Relaxed point defects in BiMg2PO6 (Cmcm)

Each is one defect in a periodic cell, named by the atoms that it adds and removes. Nearby atoms may have rearranged, and its site needn't be the most stable one. Unless it was free, the lattice is the bulk crystal's, which may come from another functional.

One interstitial Bi atom (Bi13Mg24O72P12, charge +2, atomic moments summing to 0.8 μB), loosely relaxed in r2SCAN:
121
Lattice="0 0 10.5688 0 11.9396 0 -11.7029 5.9698 0" pbc="T T T"
O -2.575 5.909 0.01
O -10.383 6.023 0.006
O -7.782 7.512 0.039
O -1.369 11.836 0.015
O -6.462 11.969 0.026
O -11.695 13.428 0.03
O -3.867 13.437 0.03
Bi -0.111 1.154 1.319
P -3.774 2.369 1.32
O -2.409 3.042 1.322
O -4.918 3.38 1.322
Mg -1.513 4.788 1.32
Mg -9.371 4.864 1.32
Mg -6.276 4.85 1.32
Bi -3.854 7.149 1.32
P -0.093 8.318 1.32
P -7.6 8.371 1.319
O -6.176 8.939 1.321
O -1.471 8.979 1.321
O -8.6 9.522 1.32
Mg -2.379 10.697 1.32
Mg -10.148 10.764 1.32
Mg -5.45 10.779 1.321
Bi -7.85 13.109 1.318
O -10.658 15.306 1.323
O -2.576 5.909 2.63
O -10.384 6.023 2.633
O -5.27 6.023 2.642
O -7.783 7.509 2.598
O -1.368 11.836 2.625
O -9.169 11.97 2.64
O -6.463 11.97 2.614
O -11.696 13.424 2.606
O -3.867 13.433 2.608
O -7.842 4.512 2.679
O -0.012 4.484 2.677
O -3.933 10.378 2.684
O -10.113 8.963 3.806
O -0.877 2.458 3.913
Bi -3.975 4.78 3.909
Mg -1.515 7.016 3.938
Mg -9.352 7.157 3.896
P -11.528 9.54 3.916
Bi -7.83 10.801 3.925
Mg -2.308 13.022 3.948
Mg -5.464 13.188 3.854
O -6.381 14.894 3.944
Bi -11.632 16.737 3.95
Mg -6.29 7.134 3.953
O -2.906 8.478 3.985
P -3.951 9.571 3.985
Mg -10.171 13.088 3.967
O -8.904 14.603 4.004
P -7.742 15.592 3.97
O -5.375 8.949 4.206
O -11.641 10.345 5.232
O -3.771 10.496 5.236
O -7.792 4.527 5.256
O -2.457 5.762 5.255
O -10.35 6.003 5.262
O -5.199 6.028 5.261
O -7.864 7.513 5.335
O -1.352 11.814 5.259
O -9.179 11.872 5.286
O -6.438 12.105 5.265
O -11.679 13.368 5.315
O -3.936 13.408 5.37
Bi -0.068 1.151 6.604
P -3.744 2.43 6.605
O -2.339 2.964 6.608
O -4.813 3.493 6.607
Mg -1.401 4.686 6.604
Mg -9.364 4.829 6.604
Mg -6.24 4.898 6.605
Bi -3.641 6.951 6.603
P -8.355 8.229 6.604
P -0.068 8.255 6.604
O -9.83 8.542 6.605
O -1.456 8.897 6.605
Bi -5.609 9.348 6.604
O -7.764 9.684 6.606
Mg -10.12 10.62 6.603
Mg -2.216 10.652 6.605
Mg -4.935 11.994 6.604
Bi -7.925 13.085 6.604
O -10.653 15.263 6.606
O -3.937 13.404 7.838
O -10.351 6.003 7.947
O -5.197 6.028 7.947
O -7.863 7.511 7.871
O -1.352 11.814 7.95
O -9.179 11.873 7.921
O -6.438 12.104 7.943
O -11.68 13.366 7.891
O -7.792 4.533 7.955
O -2.458 5.762 7.953
O -11.64 10.349 7.978
O -3.772 10.499 7.974
O -5.375 8.948 9.001
O -2.905 8.478 9.219
P -3.951 9.571 9.223
Mg -10.171 13.089 9.239
O -8.908 14.607 9.198
P -7.744 15.592 9.237
O -0.877 2.459 9.291
Bi -3.973 4.778 9.3
Mg -1.515 7.017 9.269
Mg -6.29 7.133 9.254
Mg -9.352 7.158 9.311
P -11.528 9.54 9.292
Bi -7.83 10.803 9.283
Mg -2.308 13.022 9.26
O -6.385 14.891 9.259
Bi -11.633 16.738 9.261
O -10.113 8.964 9.398
Mg -5.465 13.187 9.353
O -7.842 4.507 10.532
O -0.012 4.481 10.534
O -3.933 10.375 10.526
O -5.269 6.023 10.566
O -9.17 11.97 10.567

One interstitial P atom (Bi12Mg24O72P13, charge +5), relaxed in r2SCAN:
121
Lattice="0 0 10.5688 0 11.9396 0 -11.7029 5.9698 0" pbc="T T T"
O -10.368 6.001 0.02
O -0.007 7.479 0.021
O -7.853 7.559 0.036
O -3.878 10.309 0.02
O -2.67 5.931 0.076
O -5.352 5.955 0.071
O -1.355 11.903 0.054
O -3.929 13.267 0.165
Bi -8.015 13.103 0.968
Mg -5.522 10.792 1.081
O -2.778 3.292 1.234
Mg -10.318 10.739 1.233
Bi -0.031 1.151 1.35
Mg -9.383 4.818 1.335
P -0.032 8.33 1.323
P -7.643 8.37 1.333
O -6.245 8.982 1.303
O -1.264 9.215 1.338
P -3.915 2.312 1.362
Mg -6.329 4.748 1.384
Mg -1.613 4.874 1.383
Bi -3.985 7.128 1.357
O -8.662 9.541 1.379
Mg -2.39 10.782 1.363
O -10.414 15.077 1.395
O -5.319 2.956 1.474
O -6.632 11.982 2.241
O -9.312 12.005 2.463
O -0.061 4.444 2.613
O -0.108 7.435 2.593
O -7.804 7.522 2.612
O -1.364 11.906 2.648
O -7.913 4.457 2.714
O -5.318 5.931 2.7
O -10.384 6.01 2.668
O -2.625 6.046 2.726
O -3.787 13.474 2.715
O -4.009 10.524 2.772
Mg -5.716 13.471 3.175
Bi -8.03 10.719 3.58
O -10.066 9.084 3.84
Mg -10.234 13.144 3.812
Mg -2.245 1.169 3.938
O -0.79 2.451 3.928
P -11.527 9.593 3.901
Bi -3.946 4.836 4.013
Mg -6.321 7.108 4.021
Mg -9.363 7.167 3.965
Mg -1.595 7.211 4.003
P -4.054 9.643 4
Bi -0.035 10.808 3.987
P -7.725 15.63 4.034
O -5.275 8.799 4.145
O -8.757 14.481 4.143
O -6.314 15.056 4.072
O -2.747 8.978 4.361
O -6.153 12.299 4.749
O -9.17 11.933 5.144
O -11.7 10.452 5.173
O -7.864 4.577 5.292
O -10.415 5.999 5.305
O -2.522 5.989 5.342
O -7.855 7.465 5.337
O -1.446 11.916 5.301
O -11.684 13.494 5.268
O -5.232 6.012 5.351
O -4.254 10.723 5.418
O -3.986 13.182 5.664
P -5.084 12.049 5.754
O -2.462 3.037 6.364
Bi -8.251 13.381 6.4
Mg -10.178 10.715 6.49
Bi -0.045 1.209 6.63
O -4.972 3.367 6.628
Mg -1.47 4.778 6.583
Mg -9.351 4.885 6.645
P -8.04 8.311 6.61
O -7.038 9.477 6.585
P -11.536 14.238 6.605
Mg -6.292 4.867 6.654
Bi -3.83 7.019 6.715
O -9.447 8.896 6.661
O -0.764 9.451 6.681
Mg -2.182 10.754 6.707
O -10.055 14.779 6.653
P -3.787 2.479 6.786
O -5.622 11.913 7.159
Mg -5.38 9.904 7.328
O -0.029 7.345 7.822
O -9.108 11.93 7.791
O -7.811 7.477 7.898
O -11.639 10.423 7.93
O -7.833 4.436 7.977
O -2.557 5.768 7.974
O -10.373 6.01 7.951
O -5.261 5.963 8.007
O -1.341 11.976 7.988
O -3.58 10.304 8.053
O -3.773 13.694 8.122
O -5.226 8.845 9.031
O -1.003 2.59 9.216
Bi -8.158 10.55 9.203
Mg -10.252 13.082 9.17
Mg -5.37 13.143 9.249
O -8.884 14.479 9.244
O -6.396 14.778 9.233
Mg -1.505 6.892 9.326
Mg -6.32 7.107 9.285
Mg -9.372 7.165 9.275
P -3.8 9.442 9.326
P -11.638 9.629 9.259
Bi 0 10.808 9.281
P -7.742 15.505 9.254
Bi -3.996 4.761 9.363
O -2.742 8.393 9.408
Mg -2.292 13.091 9.359
O -10.232 9.002 9.47
O -6.603 11.843 10.118
O -9.351 11.807 10.418
O -0.171 4.599 10.467
O -7.835 4.409 10.55

One interstitial P atom (Bi12Mg24O72P13, charge +4, atomic moments summing to 0.7 μB), loosely relaxed in r2SCAN:
121
Lattice="0 0 10.5688 0 11.9396 0 -11.7029 5.9698 0" pbc="T T T"
O -2.627 5.926 0.049
O -10.328 6.032 0.02
O -7.81 7.53 0.047
O -11.695 13.435 0.042
O -5.318 5.944 0.055
O -3.886 10.302 0.068
O -1.323 11.842 0.056
O -3.907 13.266 0.15
Bi -8.016 13.098 1
Mg -5.512 10.824 1.106
O -2.744 3.282 1.205
Bi -0.023 1.126 1.346
P -3.885 2.309 1.348
Mg -9.359 4.843 1.336
Bi -3.926 7.128 1.333
P -0.071 8.33 1.334
P -7.631 8.374 1.329
O -6.249 9.018 1.299
O -8.687 9.503 1.337
Mg -10.297 10.741 1.273
Mg -6.305 4.753 1.375
Mg -1.591 4.863 1.363
O -1.4 9.07 1.36
Mg -2.372 10.743 1.381
O -10.556 15.225 1.355
O -5.283 2.963 1.478
O -6.623 12.023 2.24
O -9.288 12 2.5
O -0.068 4.436 2.623
O -7.78 7.536 2.615
O -0.04 7.451 2.615
O -7.884 4.477 2.702
O -5.288 5.948 2.682
O -10.342 6.037 2.665
O -2.586 6.039 2.706
O -1.317 11.852 2.66
O -3.736 13.475 2.702
O -4.037 10.58 2.764
Mg -5.669 13.474 3.186
Bi -7.984 10.737 3.642
O -10.054 9.095 3.832
O -0.772 2.433 3.941
P -11.518 9.586 3.907
Mg -2.207 13.05 3.948
Mg -10.209 13.123 3.894
Bi -3.93 4.845 4.004
Mg -6.297 7.121 4.008
Mg -9.329 7.207 3.957
Mg -1.566 7.228 3.991
P -4.072 9.647 3.954
P -7.749 15.629 4.027
Bi -11.632 16.77 4.005
O -5.333 8.866 4.143
O -8.83 14.54 4.092
O -6.349 15.023 4.074
O -2.796 8.894 4.177
O -6.028 12.199 4.68
O -11.688 10.443 5.182
O -9.117 11.866 5.16
O -7.881 4.583 5.284
O -5.214 6.02 5.327
O -2.507 6.002 5.323
O -10.387 6.098 5.288
O -7.815 7.476 5.336
O -1.393 11.843 5.32
O -11.662 13.525 5.3
O -4.141 10.692 5.416
O -3.932 13.182 5.645
P -5.006 12.016 5.735
O -2.435 3.05 6.371
Mg -10.158 10.693 6.51
Bi -8.306 13.367 6.519
Bi -0.038 1.222 6.639
O -4.939 3.373 6.615
Mg -1.458 4.799 6.576
Mg -9.394 4.926 6.632
Mg -6.281 4.873 6.629
P -8.027 8.313 6.609
P -0.131 8.341 6.626
O -9.449 8.862 6.645
O -7.051 9.501 6.598
Bi -3.79 7.076 6.685
O -1.558 8.883 6.677
Mg -2.217 10.701 6.72
O -10.83 15.467 6.688
P -3.76 2.479 6.778
O -5.523 11.884 7.137
Mg -5.384 9.902 7.346
O -7.784 7.485 7.898
O -11.661 10.399 7.939
O -9.115 11.827 7.857
O -11.681 13.371 7.853
O -7.841 4.451 7.959
O -2.533 5.821 7.951
O -5.239 5.972 7.988
O -10.345 6.093 7.965
O -1.301 11.899 7.974
O -3.607 10.343 8.123
O -3.736 13.689 8.114
O -5.262 8.866 9.058
O -0.95 2.522 9.229
Mg -10.238 13.053 9.173
Mg -5.365 13.148 9.218
O -8.88 14.479 9.191
O -6.386 14.793 9.213
P -7.737 15.509 9.229
Bi -3.97 4.779 9.329
Mg -1.491 6.948 9.303
Mg -6.297 7.098 9.278
Mg -9.332 7.19 9.283
P -11.617 9.598 9.263
Bi -8.128 10.517 9.265
Mg -2.266 13.025 9.349
Bi -11.605 16.77 9.267
O -2.812 8.369 9.446
O -10.194 9.007 9.439
P -3.834 9.454 9.363
O -6.588 11.878 10.137
O -7.837 4.389 10.54
O -0.141 4.547 10.485
O -9.335 11.802 10.454

O in place of one Mg atom (Bi12Mg23O73P12, charge +4, atomic moments summing to 1.7 μB), loosely relaxed in r2SCAN:
120
Lattice="0 0 10.5688 0 11.9396 0 -11.7029 5.9698 0" pbc="T T T"
O -5.153 5.972 0.001
O -2.426 6.002 0.013
O -7.696 7.479 0.033
O -11.659 13.525 0.021
O -3.806 13.463 0.022
O -9.289 11.934 0.19
P -4.009 2.34 1.319
O -5.5 2.843 1.328
O -3.148 3.573 1.328
Mg -1.538 4.698 1.321
Mg -9.266 4.866 1.326
Mg -6.194 4.851 1.324
Bi -11.596 7.204 1.322
Bi -3.74 7.155 1.32
P -7.846 8.301 1.323
P -0.096 8.396 1.321
O -9.349 8.753 1.33
O -1.479 9.054 1.324
O -6.908 9.489 1.327
Mg -5.439 10.802 1.308
Mg -2.368 10.828 1.32
O -9.984 11.612 1.308
Bi -7.349 13.422 1.295
O -10.721 15.459 1.329
O -9.287 11.942 2.422
O -5.151 5.976 2.644
O -2.428 6.001 2.631
O -7.694 7.471 2.608
O -6.418 12.042 2.646
O -3.799 13.445 2.604
O -11.662 13.513 2.612
O -7.749 4.472 2.667
O -10.243 6.051 2.661
O -3.934 10.492 2.675
O -1.256 11.941 2.661
O -0.691 3.761 2.944
Bi -11.558 16.704 3.844
O -2.98 8.518 3.899
O -10.193 8.944 3.878
P -4.041 9.597 3.937
O -9.198 14.823 3.932
Bi -3.774 4.857 3.956
Mg -6.187 7.111 3.992
Mg -9.254 7.208 3.979
Mg -1.516 7.197 3.961
O -5.464 8.991 3.971
Bi -7.543 10.698 4.034
Mg -2.283 12.987 4.043
Mg -10.186 13.14 4.008
Mg -5.326 13.154 4.008
O -6.697 14.557 3.957
P -7.852 15.552 3.957
P -11.61 9.411 4.201
O -0.702 2.234 4.879
O -7.797 4.486 5.241
O -3.889 10.434 5.231
O -11.602 10.539 5.244
O -9.001 11.944 5.186
O -10.325 6.048 5.281
O -5.169 5.952 5.286
O -2.464 6.026 5.284
O -7.747 7.545 5.324
O -1.328 11.689 5.311
O -6.298 11.933 5.277
O -11.641 13.461 5.321
O -3.778 13.491 5.317
Bi -0.078 0.875 6.605
P -3.927 2.413 6.607
O -5.347 2.992 6.625
O -2.87 3.501 6.614
Mg -9.302 4.8 6.609
Mg -6.204 4.798 6.607
Mg -1.464 4.888 6.608
Bi -3.805 7.147 6.601
P -0.113 8.342 6.603
P -7.981 8.365 6.612
O -9.414 8.916 6.615
O -1.549 8.857 6.605
O -7.005 9.563 6.634
Mg -2.407 10.584 6.605
Mg -5.37 10.748 6.592
Mg -10.07 10.825 6.598
Bi -7.644 13.11 6.581
O -10.796 15.449 6.609
O -10.33 6.042 7.94
O -5.165 5.953 7.928
O -2.467 6.025 7.929
O -7.754 7.516 7.884
O -1.327 11.683 7.907
O -6.296 11.944 7.902
O -11.644 13.451 7.878
O -3.765 13.467 7.878
O -7.788 4.472 7.971
O -3.9 10.42 7.961
O -11.595 10.536 7.969
O -8.995 11.948 7.996
O -0.701 2.232 8.328
P -11.608 9.409 9.012
Bi -7.536 10.685 9.129
Mg -6.189 7.106 9.222
Mg -9.255 7.202 9.239
Mg -1.514 7.196 9.248
O -5.459 8.982 9.244
Mg -2.281 12.986 9.171
Mg -10.186 13.136 9.185
Mg -5.323 13.155 9.177
Bi -3.771 4.853 9.262
O -2.972 8.519 9.301
O -10.196 8.936 9.345
P -4.038 9.593 9.264
O -6.712 14.543 9.284
O -9.207 14.825 9.276
P -7.859 15.55 9.259
Bi -11.559 16.697 9.378
O -0.697 3.76 10.264
O -7.755 4.476 10.545
O -3.926 10.5 10.517
O -6.41 12.032 10.534
O -10.244 6.048 10.558
O -1.257 11.944 10.554

O in place of one Mg atom (Bi12Mg23O73P12, charge -2), loosely relaxed in r2SCAN:
120
Lattice="0 0 10.5688 0 11.9396 0 -11.7029 5.9698 0" pbc="T T T"
O -2.613 5.994 0.021
O -7.771 7.459 0.031
O -1.348 11.896 0.005
O -11.68 13.435 0.072
Bi -7.432 13.241 1.125
O -1.481 9.032 1.25
Bi -0.06 1.164 1.315
P -3.873 2.361 1.291
O -5.109 3.256 1.294
Mg -6.302 4.807 1.32
Mg -9.37 4.865 1.307
Mg -1.466 4.869 1.317
Bi -3.979 7.197 1.324
P -7.548 8.307 1.32
P -0.111 8.365 1.326
O -6.077 8.757 1.344
O -8.439 9.517 1.338
Mg -5.42 10.636 1.321
Mg -2.387 10.738 1.314
O -10.714 15.393 1.322
O -2.587 3.173 1.355
O -9.056 13.005 2.507
O -3.955 13.373 2.542
O -5.284 5.92 2.646
O -10.368 6.037 2.636
O -2.608 6.046 2.645
O -7.769 7.417 2.587
O -9.598 11.643 2.585
O -6.565 11.797 2.566
O -1.361 11.876 2.617
O -7.866 4.407 2.65
O -0.064 7.573 2.652
O -3.92 10.444 2.718
O -0.391 4.453 2.874
Bi -8.072 10.648 3.743
O -10.277 8.92 3.816
Bi -3.855 4.834 3.932
Mg -9.336 7.189 3.934
Mg -5.557 12.973 3.929
Mg -6.259 7.072 3.987
Mg -1.523 7.132 3.962
O -4.968 8.538 3.979
O -2.48 8.846 3.976
P -11.695 9.505 3.991
P -3.83 9.544 3.984
Mg -2.407 12.973 3.952
Mg -10.24 13.222 4.002
O -6.813 14.528 3.986
P -7.925 15.572 4.003
Bi -11.661 16.717 3.953
O -0.981 2.364 4.111
O -9.33 15.012 4.205
O -7.725 4.591 5.212
O -6.516 11.83 5.241
O -9.211 11.94 5.203
O -0.006 4.315 5.333
O -5.192 5.936 5.296
O -10.374 6.038 5.258
O -2.513 5.971 5.287
O -7.799 7.439 5.3
O -3.936 10.414 5.265
O -1.396 11.807 5.297
O -3.956 13.41 5.251
O -0.005 7.462 5.381
P -3.947 2.329 6.548
O -2.714 3.22 6.538
Bi -7.812 12.992 6.526
Bi -0.11 1.12 6.587
O -5.238 3.131 6.599
Mg -6.249 4.803 6.597
Mg -1.522 4.775 6.605
Mg -9.361 4.857 6.574
Bi -3.859 7.132 6.628
P -7.735 8.308 6.589
O -6.388 9.009 6.595
O -1.534 8.954 6.636
O -8.919 9.256 6.582
Mg -5.49 10.732 6.574
Mg -2.419 10.69 6.624
Mg -10.176 10.761 6.577
P -0.143 8.341 6.652
O -10.772 15.395 6.659
O -3.891 13.365 7.815
O -0.002 4.388 7.879
O -7.786 4.479 7.928
O -5.226 5.931 7.93
O -2.533 5.928 7.942
O -10.356 6.029 7.928
O -7.806 7.42 7.866
O -0.007 7.477 7.931
O -1.364 11.816 7.915
O -9.224 11.921 7.89
O -6.519 11.864 7.887
O -3.943 10.45 7.989
O -1.073 2.504 9.113
Mg -5.427 12.997 9.135
Mg -6.28 7.088 9.222
Mg -9.337 7.21 9.246
O -5.127 8.647 9.23
O -2.623 8.683 9.178
P -3.886 9.523 9.237
P -11.691 9.56 9.211
Mg -2.364 13.002 9.215
O -6.721 14.545 9.221
O -9.252 14.873 9.179
P -7.885 15.54 9.204
Bi -11.634 16.735 9.246
Bi -3.888 4.816 9.29
Mg -1.503 7.076 9.297
O -10.316 8.892 9.336
Bi -7.895 10.781 9.323
Mg -10.164 13.121 9.269
O -0.269 4.529 10.36
O -8.854 12.268 10.45
O -7.812 4.46 10.504
O -3.86 10.361 10.542
O -6.244 11.786 10.501
O -3.885 13.474 10.539
O -5.286 5.945 10.565
O -10.349 6.048 10.556

O in place of one Bi atom (Bi11Mg24O73P12, charge -1), loosely relaxed in r2SCAN:
120
Lattice="0 0 10.5688 0 11.9396 0 -11.7029 5.9698 0" pbc="T T T"
O -7.777 7.49 0.03
O -6.447 11.887 0.002
O -11.684 13.417 0.033
O -3.894 13.447 0.025
O -1.434 11.924 0.161
O -0.959 0.732 1.313
P -4.008 2.369 1.314
O -5.397 3.008 1.319
O -2.921 3.429 1.314
Mg -6.267 4.773 1.316
Mg -1.517 4.796 1.314
Mg -9.356 4.892 1.314
Bi -3.891 7.133 1.314
P -0.057 8.313 1.319
P -7.652 8.354 1.312
O -6.261 8.983 1.31
O -1.416 8.999 1.331
O -8.726 9.435 1.311
Mg -2.469 10.597 1.314
Mg -5.427 10.743 1.317
Mg -10.148 10.795 1.315
Bi -7.738 13.101 1.314
O -10.607 15.271 1.323
O -1.432 11.923 2.465
O -5.225 5.939 2.634
O -2.528 5.979 2.64
O -7.779 7.489 2.592
O -6.446 11.887 2.631
O -9.142 11.987 2.644
O -11.681 13.404 2.597
O -3.891 13.445 2.601
O -7.74 4.425 2.672
O -10.189 5.892 2.74
O -3.915 10.437 2.696
O -11.689 10.475 2.667
Mg -2.336 1.195 3.925
Mg -9.344 7.177 3.918
O -2.685 8.674 3.946
Bi -11.475 16.747 3.892
O -1.185 2.751 3.975
Bi -3.843 4.818 3.959
Mg -6.281 7.099 3.956
Mg -1.507 7.135 3.96
O -5.197 8.724 3.987
O -10.33 8.858 3.986
P -3.922 9.548 3.977
P -11.652 9.607 3.952
Bi -7.852 10.768 3.955
Mg -5.432 13.044 3.962
Mg -10.178 13.122 3.964
O -6.782 14.478 4.015
O -9.269 14.871 3.963
P -7.886 15.531 3.963
O -7.793 4.476 5.24
O -3.885 10.441 5.244
O -11.695 10.505 5.232
O -1.339 11.941 5.214
O -10.345 6.027 5.312
O -5.232 5.957 5.277
O -2.542 5.997 5.281
O -7.809 7.471 5.317
O -6.43 11.873 5.285
O -9.13 11.995 5.275
O -3.889 13.45 5.312
O -11.688 13.457 5.319
Bi -0.054 1.148 6.599
P -3.947 2.378 6.601
O -5.279 3.124 6.602
O -2.76 3.331 6.605
Mg -6.272 4.812 6.6
Mg -1.514 4.849 6.599
Mg -9.325 4.872 6.602
Bi -3.905 7.163 6.6
P -7.717 8.339 6.602
P -0.069 8.373 6.595
O -6.36 9.03 6.612
O -1.418 9.075 6.593
O -8.854 9.353 6.606
Mg -5.402 10.729 6.601
Mg -10.152 10.832 6.597
Mg -2.339 10.799 6.6
Bi -7.709 13.088 6.599
O -10.607 15.321 6.594
O -5.227 5.949 7.917
O -10.348 6.025 7.889
O -2.54 6.006 7.918
O -7.81 7.458 7.879
O -6.431 11.874 7.914
O -9.133 11.998 7.921
O -3.892 13.443 7.886
O -11.687 13.461 7.873
O -7.789 4.482 7.964
O -3.887 10.441 7.957
O -11.695 10.515 7.964
O -1.339 11.94 7.984
O -1.191 2.753 9.206
Bi -3.837 4.817 9.237
Mg -6.276 7.089 9.239
Mg -1.501 7.143 9.236
O -5.14 8.676 9.211
O -10.337 8.853 9.193
P -3.896 9.547 9.223
P -11.656 9.607 9.237
Bi -7.856 10.783 9.242
Mg -5.437 13.044 9.238
Mg -10.18 13.129 9.233
O -6.79 14.477 9.185
O -9.274 14.878 9.228
P -7.889 15.532 9.236
Mg -2.338 1.195 9.27
Mg -9.345 7.174 9.278
O -2.626 8.721 9.256
Bi -11.474 16.744 9.309
O -7.742 4.42 10.532
O -10.189 5.893 10.46
O -3.921 10.434 10.505
O -11.688 10.465 10.531
O -5.222 5.929 10.566
O -2.524 5.985 10.555
O -9.148 11.991 10.553

O in place of one Bi atom (Bi11Mg24O73P12, charge -3), loosely relaxed in r2SCAN:
120
Lattice="0 0 10.5688 0 11.9396 0 -11.7029 5.9698 0" pbc="T T T"
O -0.024 7.397 0.012
O -7.82 7.429 0.088
O -3.916 13.421 0.055
O -6.336 9.049 1.243
O -8.807 9.421 1.243
Mg -9.295 16.619 1.17
P -4.016 2.383 1.313
O -5.368 3.085 1.256
O -2.892 3.405 1.313
Mg -6.27 4.799 1.286
Mg -1.552 4.815 1.312
Bi -3.915 7.158 1.314
P -7.704 8.377 1.311
O -1.209 9.167 1.293
Mg -10.203 10.776 1.298
Mg -5.46 10.787 1.287
Mg -2.369 10.795 1.272
Bi -7.854 13.118 1.309
P -11.688 14.242 1.301
O -10.349 14.966 1.311
O -7.675 4.267 2.598
O -5.278 5.973 2.63
O -2.586 5.981 2.64
O -0.035 7.396 2.586
O -4.064 10.323 2.629
O -9.198 11.943 2.621
O -6.503 11.945 2.617
O -3.954 13.506 2.625
O -0.032 4.54 2.661
O -10.882 6.504 2.667
O -7.79 7.631 2.66
O -9.64 5.64 2.797
O -1.794 11.72 2.82
Bi -0.157 10.966 3.839
Mg -9.425 7.23 3.943
O -2.713 8.68 3.939
Bi -7.876 10.765 3.93
Mg -10.203 13.103 3.95
Mg -2.366 13.145 3.946
O -1.135 2.738 3.973
Bi -3.933 4.817 3.957
Mg -6.342 7.114 3.982
Mg -1.547 7.129 3.96
O -10.267 9.026 4.005
P -3.961 9.552 3.955
P -11.656 9.653 3.954
Mg -5.419 13.051 3.965
O -8.851 14.495 3.988
P -7.696 15.485 3.959
O -5.211 8.684 4.098
O -6.366 14.746 4.109
O -7.816 4.509 5.175
O -0.051 4.591 5.228
O -3.908 10.481 5.206
O -5.28 5.968 5.276
O -2.599 5.987 5.282
O -10.397 6.11 5.292
O -0.02 7.492 5.297
O -9.185 11.927 5.271
O -6.488 11.914 5.261
O -1.36 12.059 5.337
O -3.922 13.435 5.342
O -7.83 7.474 5.37
Mg -9.409 4.912 6.544
Bi -0.002 1.243 6.626
P -3.882 2.391 6.61
O -2.604 3.216 6.568
O -5.099 3.299 6.62
Mg -6.311 4.815 6.577
Mg -1.541 4.843 6.599
Bi -3.954 7.148 6.597
P -7.814 8.351 6.649
P -0.007 8.388 6.573
O -6.533 9.176 6.644
O -1.272 9.229 6.567
Mg -10.214 10.796 6.595
Mg -5.434 10.779 6.575
Mg -2.349 10.874 6.607
Bi -7.82 13.096 6.566
O -10.421 15.161 6.569
O -9.039 9.251 6.658
O -7.833 4.465 7.895
O -10.393 6.041 7.895
O -5.282 5.971 7.92
O -2.584 5.981 7.908
O -7.836 7.48 7.934
O -0.023 7.488 7.85
O -3.915 10.451 7.935
O -6.471 11.933 7.9
O -9.173 11.956 7.898
O -1.356 12.04 7.9
O -3.893 13.465 7.898
O -0.018 4.548 7.981
O -6.453 14.705 9.083
O -1.353 2.871 9.227
Bi -3.903 4.809 9.232
Mg -1.539 7.133 9.22
O -5.225 8.716 9.152
O -2.725 8.668 9.224
O -10.489 8.751 9.232
P -3.957 9.558 9.21
Bi -7.847 10.786 9.229
Mg -10.204 13.109 9.212
Mg -5.407 13.067 9.225
O -8.954 14.597 9.214
P -7.742 15.511 9.163
P -0.041 3.633 9.255
Mg -9.44 7.084 9.335
Mg -6.325 7.109 9.257
Mg -2.308 13.096 9.318
Bi -0.041 10.822 9.355
O -7.696 4.422 10.454
O -0.023 4.509 10.538
O -10.231 5.745 10.475
O -2.566 5.988 10.55
O -3.985 10.413 10.497
O -1.473 11.814 10.485
O -6.496 11.948 10.544
O -9.191 11.957 10.536
O -5.241 5.974 10.563
